Relaxed structures: Ti5GeSb2

In Ti5GeSb2, one Ge atom in 4 was replaced by Si or In. All runs used one cell of 32 atoms, in which the atoms and the lattice relaxed.

Ti5GeSb2 (C2/c), relaxed in r2SCAN:
{"group": "C2/c", "cell": {"a": 11.629, "b": 10.415, "c": 5.175, "beta": 116.42}, "sites": [["Ge", "4e", 0, 0, 0.75], ["Sb", "8f", 0.1639, 0.3361, 0.6639], ["Ti", "4e", 0, 0.5, 0.25], ["Ti", "8f", 0.0737, 0.2138, 0.0736], ["Ti", "8f", 0.2139, 0.0737, 0.7138]]}

Ti5GeSb2 (C2/c), relaxed in PBEsol:
{"group": "C2/c", "cell": {"a": 11.535, "b": 10.339, "c": 5.116, "beta": 116.32}, "sites": [["Ge", "4e", 0, 0, 0.25], ["Sb", "8f", 0.1644, 0.3356, 0.6644], ["Ti", "4e", 0, 0.5, 0.25], ["Ti", "8f", 0.0735, 0.214, 0.0735], ["Ti", "8f", 0.214, 0.0735, 0.714]]}

Ti5GeSb2 (C2/c), relaxed in HSE06:
{"group": "C2/c", "cell": {"a": 11.57, "b": 10.359, "c": 5.155, "beta": 116.45}, "sites": [["Ge", "4e", 0, 0, 0.75], ["Sb", "8f", 0.1635, 0.3365, 0.6634], ["Ti", "4e", 0, 0.5, 0.25], ["Ti", "8f", 0.074, 0.2141, 0.0738], ["Ti", "8f", 0.2141, 0.074, 0.7141]]}

Ti5GeSb2 (C2/c), relaxed in HSEsol:
{"group": "C2/c", "cell": {"a": 11.476, "b": 10.28, "c": 5.103, "beta": 116.39}, "sites": [["Ge", "4e", 0, 0, 0.25], ["Sb", "8f", 0.1636, 0.3363, 0.6636], ["Ti", "4e", 0, 0.5, 0.75], ["Ti", "8f", 0.0739, 0.214, 0.0738], ["Ti", "8f", 0.2141, 0.0739, 0.7141]]}

Si substituting for Ge in Ti5GeSb2 (C2/c), 1 in 4, relaxed in r2SCAN:
32
Lattice="5.2071 -5.207 -2.578 -5.2071 -5.207 2.578 0.0002 0 -10.3115" pbc="T T T"
Ge 5.205 -5.207 -11.568
Sb 1.704 -6.913 -10.313
Ti 3.001 -4.442 -10.285
Ti 0.766 -2.222 -10.307
Ti -0.004 -5.207 -9.023
Ti 3.005 -5.975 -7.757
Ti 0.765 -8.21 -7.71
Sb -1.709 -6.914 -7.735
Ti -2.986 -4.439 -7.728
Sb 1.704 -3.505 -7.734
Ti -0.767 -2.205 -7.707
Ti 0 -5.211 -6.445
Si 0 -0.001 -6.445
Ti -0.764 -8.21 -5.18
Sb 1.709 -6.914 -5.155
Ti 2.986 -4.439 -5.161
Sb -1.704 -3.505 -5.156
Ti 0.767 -2.205 -5.183
Ti -3.004 -5.975 -5.133
Ti 0.004 -5.207 -3.866
Ti 0.769 -8.191 -2.58
Sb -1.704 -6.913 -2.577
Ti 2.982 -5.972 -2.578
Ti -3.001 -4.442 -2.604
Sb 1.709 -3.496 -2.578
Ti -0.766 -2.222 -2.582
Ge -5.205 -5.207 -1.321
Ti 0 -5.203 -1.289
Ge 0 0 -1.289
Ti -0.769 -8.191 0.003
Ti -2.982 -5.972 0
Sb -1.709 -3.496 0

Si substituting for Ge in Ti5GeSb2 (C2/c), 1 in 4, relaxed in PBEsol:
32
Lattice="5.17 -5.1696 -2.549 -5.17 -5.1696 2.549 0.0012 0 -10.1937" pbc="T T T"
Ge 5.169 -5.169 -11.44
Sb 1.699 -6.869 -10.195
Ti 2.977 -4.412 -10.17
Ti 0.76 -2.207 -10.19
Ti -0.002 -5.17 -8.92
Ti 2.981 -5.929 -7.666
Ti 0.758 -8.148 -7.623
Sb -1.701 -6.87 -7.646
Ti -2.962 -4.409 -7.64
Sb 1.698 -3.473 -7.645
Ti -0.758 -2.192 -7.621
Ti 0.001 -5.172 -6.371
Si 0.001 -0.001 -6.371
Ti -0.757 -8.148 -5.119
Sb 1.702 -6.87 -5.096
Ti -2.979 -5.929 -5.076
Ti 2.963 -4.409 -5.102
Sb -1.697 -3.473 -5.097
Ti 0.76 -2.192 -5.121
Ti 0.003 -5.17 -3.822
Ti -2.976 -4.412 -2.572
Ti -0.758 -2.207 -2.552
Ti 0.761 -8.131 -2.55
Sb -1.697 -6.869 -2.547
Ti 2.96 -5.928 -2.549
Sb 1.702 -3.466 -2.549
Ge -5.167 -5.169 -1.303
Ti 0 -5.166 -1.274
Ge 0 0 -1.274
Ti -0.761 -8.131 0.002
Ti -2.959 -5.928 0
Sb -1.702 -3.466 0

Si substituting for Ge in Ti5GeSb2 (C2/c), 1 in 4, relaxed in HSE06:
32
Lattice="5.1782 -5.1781 -2.5685 -5.1782 -5.1781 2.5685 0.0001 0 -10.2739" pbc="T T T"
Ge 5.176 -5.178 -11.529
Sb 1.69 -6.87 -10.275
Ti 0.765 -2.213 -10.27
Ti 2.982 -4.415 -10.248
Ti -0.005 -5.178 -8.99
Ti 0.763 -8.161 -7.682
Sb -1.695 -6.871 -7.706
Ti 2.985 -5.945 -7.728
Ti -2.965 -4.411 -7.701
Sb 1.69 -3.49 -7.706
Ti -0.766 -2.196 -7.678
Ti 0 -5.183 -6.421
Si 0 -0.001 -6.421
Ti -0.763 -8.161 -5.16
Ti 0.766 -2.196 -5.164
Sb 1.695 -6.871 -5.136
Ti -2.985 -5.945 -5.115
Ti 2.965 -4.411 -5.142
Sb -1.69 -3.49 -5.136
Ti 0.005 -5.178 -3.853
Ti 0.768 -8.142 -2.571
Sb -1.69 -6.87 -2.567
Ti 2.962 -5.942 -2.569
Ti -2.982 -4.415 -2.595
Sb 1.695 -3.48 -2.568
Ti -0.765 -2.213 -2.573
Ge -5.176 -5.178 -1.314
Ti 0 -5.173 -1.284
Ge 0 0 -1.284
Ti -0.768 -8.142 0.002
Ti -2.962 -5.942 0
Sb -1.695 -3.48 0

Si substituting for Ge in Ti5GeSb2 (C2/c), 1 in 4, relaxed in HSEsol:
32
Lattice="5.1397 -5.1395 -2.5427 -5.1397 -5.1395 2.5427 0.0007 0 -10.1694" pbc="T T T"
Ge 5.139 -5.139 -11.413
Sb 1.68 -6.821 -10.171
Ti 0.759 -2.196 -10.166
Ti 2.959 -4.382 -10.146
Ti -0.004 -5.14 -8.898
Ti 0.758 -8.099 -7.606
Sb -1.684 -6.822 -7.628
Ti 2.961 -5.9 -7.648
Ti -2.943 -4.379 -7.623
Sb 1.68 -3.462 -7.628
Ti -0.759 -2.18 -7.603
Ti 0 -5.143 -6.356
Si 0 -0.001 -6.356
Ti -0.757 -8.099 -5.105
Sb 1.685 -6.822 -5.084
Ti -2.961 -5.9 -5.064
Ti 2.944 -4.379 -5.089
Sb -1.679 -3.462 -5.084
Ti 0.76 -2.18 -5.109
Ti 0.005 -5.14 -3.814
Ti -2.959 -4.382 -2.565
Ti 0.761 -8.082 -2.545
Sb -1.679 -6.821 -2.54
Ti 2.941 -5.897 -2.543
Sb 1.685 -3.453 -2.543
Ti -0.758 -2.196 -2.546
Ge -5.138 -5.139 -1.299
Ti 0 -5.134 -1.271
Ge 0 0 -1.271
Ti -0.761 -8.082 0.002
Ti -2.941 -5.897 0.001
Sb -1.684 -3.453 0

In substituting for Ge in Ti5GeSb2 (C2/c), 1 in 4, relaxed in r2SCAN:
32
Lattice="5.218 -5.2189 -2.6147 -5.218 -5.2189 2.6147 -0.0037 0 -10.4661" pbc="T T T"
Sb 1.71 -6.926 -10.474
Ti 2.906 -4.425 -10.54
Ti 0.769 -2.237 -10.489
Ti 0.008 -5.217 -9.163
Ti 0.79 -8.124 -7.923
Sb -1.706 -6.926 -7.858
Ti -2.985 -4.449 -7.876
Ti -0.792 -2.314 -7.923
Ti 2.899 -6.004 -7.784
Sb 1.71 -3.501 -7.85
Ge -5.214 -5.22 -6.567
In -0.002 -10.435 -6.541
Ti -0.002 -5.213 -6.541
Ge 5.21 -5.22 -6.515
Ti -2.903 -6.004 -5.298
Ti -0.795 -8.124 -5.16
Sb 1.702 -6.926 -5.225
Ti 2.98 -4.449 -5.207
Sb -1.714 -3.501 -5.233
Ti 0.787 -2.314 -5.16
Ti -0.012 -5.217 -3.92
Ti 0.767 -8.206 -2.598
Sb -1.714 -6.926 -2.608
Ti 2.987 -5.996 -2.625
Sb 1.704 -3.519 -2.617
Ti -0.774 -2.237 -2.594
Ti -2.91 -4.425 -2.542
Ti 0 -5.223 -1.308
Ge 0 -0.004 -1.308
Ti -0.768 -8.206 -0.018
Ti -2.988 -5.996 0.009
Sb -1.705 -3.519 0

In substituting for Ge in Ti5GeSb2 (C2/c), 1 in 4, relaxed in PBEsol:
32
Lattice="5.1809 -5.1814 -2.5837 -5.1809 -5.1814 2.5837 -0.003 0 -10.3407" pbc="T T T"
Ti 2.885 -4.395 -10.415
Ti 0.762 -2.219 -10.361
Sb 1.704 -6.882 -10.349
Ti 0.007 -5.18 -9.054
Ti 0.782 -8.065 -7.826
Sb -1.699 -6.881 -7.764
Ti -2.964 -4.42 -7.779
Sb 1.703 -3.472 -7.756
Ti -0.783 -2.299 -7.829
Ti 2.878 -5.96 -7.69
Ge -5.177 -5.182 -6.487
Ti -0.002 -5.176 -6.463
In -0.002 0.001 -6.463
Ge 5.173 -5.182 -6.438
Sb 1.695 -6.881 -5.162
Ti -2.882 -5.96 -5.236
Sb -1.707 -3.472 -5.17
Ti -0.786 -8.065 -5.099
Ti 2.96 -4.42 -5.147
Ti 0.779 -2.299 -5.097
Ti -0.011 -5.18 -3.872
Ti 0.759 -8.147 -2.569
Sb -1.708 -6.882 -2.577
Ti 2.967 -5.949 -2.593
Sb 1.698 -3.487 -2.585
Ti -0.766 -2.219 -2.565
Ti -2.889 -4.395 -2.511
Ti 0 -5.185 -1.293
Ge 0 -0.002 -1.293
Ti -0.76 -8.147 -0.016
Ti -2.968 -5.949 0.008
Sb -1.699 -3.487 0

In substituting for Ge in Ti5GeSb2 (C2/c), 1 in 4, relaxed in HSE06:
32
Lattice="5.1857 -5.1886 -2.6068 -5.1857 -5.1886 2.6068 -0.0061 0 -10.4393" pbc="T T T"
Ti 2.881 -4.393 -10.514
Ti 0.768 -2.226 -10.466
Sb 1.693 -6.88 -10.448
Ti 0.008 -5.186 -9.14
Ti 0.789 -8.074 -7.908
Ti -2.965 -4.418 -7.859
Ti -0.794 -2.305 -7.902
Sb -1.692 -6.881 -7.837
Ti 2.876 -5.975 -7.762
Sb 1.694 -3.485 -7.829
Ge -5.184 -5.191 -6.553
In -0.004 -10.373 -6.525
Ti -0.004 -5.183 -6.525
Ge 5.176 -5.191 -6.497
Ti -2.884 -5.975 -5.287
Sb 1.684 -6.881 -5.213
Ti 2.957 -4.418 -5.191
Sb -1.701 -3.485 -5.22
Ti -0.797 -8.074 -5.141
Ti 0.787 -2.305 -5.147
Ti -0.015 -5.186 -3.909
Ti 0.766 -8.156 -2.591
Sb -1.701 -6.88 -2.601
Ti 2.964 -5.967 -2.617
Sb 1.687 -3.505 -2.611
Ti -0.775 -2.226 -2.583
Ti -2.889 -4.393 -2.536
Ti -0.001 -5.194 -1.305
Ge -0.001 -0.004 -1.305
Ti -0.768 -8.156 -0.019
Ti -2.965 -5.967 0.007
Sb -1.689 -3.505 0.002

In substituting for Ge in Ti5GeSb2 (C2/c), 1 in 4, relaxed in HSEsol:
32
Lattice="5.1481 -5.1504 -2.5779 -5.1481 -5.1504 2.5779 -0.0058 0 -10.3234" pbc="T T T"
Ti 2.864 -4.363 -10.393
Sb 1.682 -6.831 -10.332
Ti 0.761 -2.208 -10.348
Ti 0.006 -5.148 -9.04
Ti 0.782 -8.017 -7.817
Ti -2.945 -4.386 -7.77
Ti -0.787 -2.285 -7.812
Sb -1.681 -6.832 -7.75
Ti 2.859 -5.93 -7.679
Sb 1.682 -3.459 -7.743
In -0.004 -10.297 -6.452
Ge -5.146 -5.152 -6.479
Ti -0.004 -5.145 -6.452
Ge 5.139 -5.152 -6.425
Sb 1.673 -6.832 -5.154
Ti -2.866 -5.93 -5.225
Sb -1.689 -3.459 -5.161
Ti -0.79 -8.017 -5.088
Ti 2.938 -4.386 -5.134
Ti 0.78 -2.285 -5.092
Ti -0.013 -5.148 -3.864
Ti 0.759 -8.097 -2.563
Sb -1.689 -6.831 -2.572
Ti 2.944 -5.921 -2.588
Sb 1.677 -3.477 -2.581
Ti -0.768 -2.208 -2.556
Ti -2.871 -4.363 -2.511
Ti -0.001 -5.155 -1.29
Ge -0.001 -0.003 -1.29
Ti -0.76 -8.097 -0.018
Ti -2.945 -5.921 0.007
Sb -1.679 -3.477 0
